Relaxed point defects in ThNi2Si2 (I4/mmm)

Each is one defect in a periodic cell, named by the atoms that it adds and removes. Nearby atoms may have rearranged, and its site needn't be the most stable one. Unless it was free, the lattice is the bulk crystal's, which may come from another functional.

One interstitial H atom (HNi4Si4Th2), relaxed in r2SCAN with the lattice free:
11
Lattice="2.0483 -2.0301 -4.7703 -2.0502 2.0488 -4.7791 4.1026 4.083 -0.0072" pbc="T T T"
Si 2.048 1.997 -8.345
Si 4.106 4.066 -6.107
Th 2.018 2.041 -4.867
H 4.1 1.773 -3.967
Si -0.003 0.06 -3.581
Ni 2.039 -0.034 -2.481
Ni 2.057 4.043 -2.478
Ni 0.003 2.042 -2.425
Ni 4.105 2.082 -2.435
Si 2.05 2.014 -1.338
Th 0.032 -0.007 -0.093
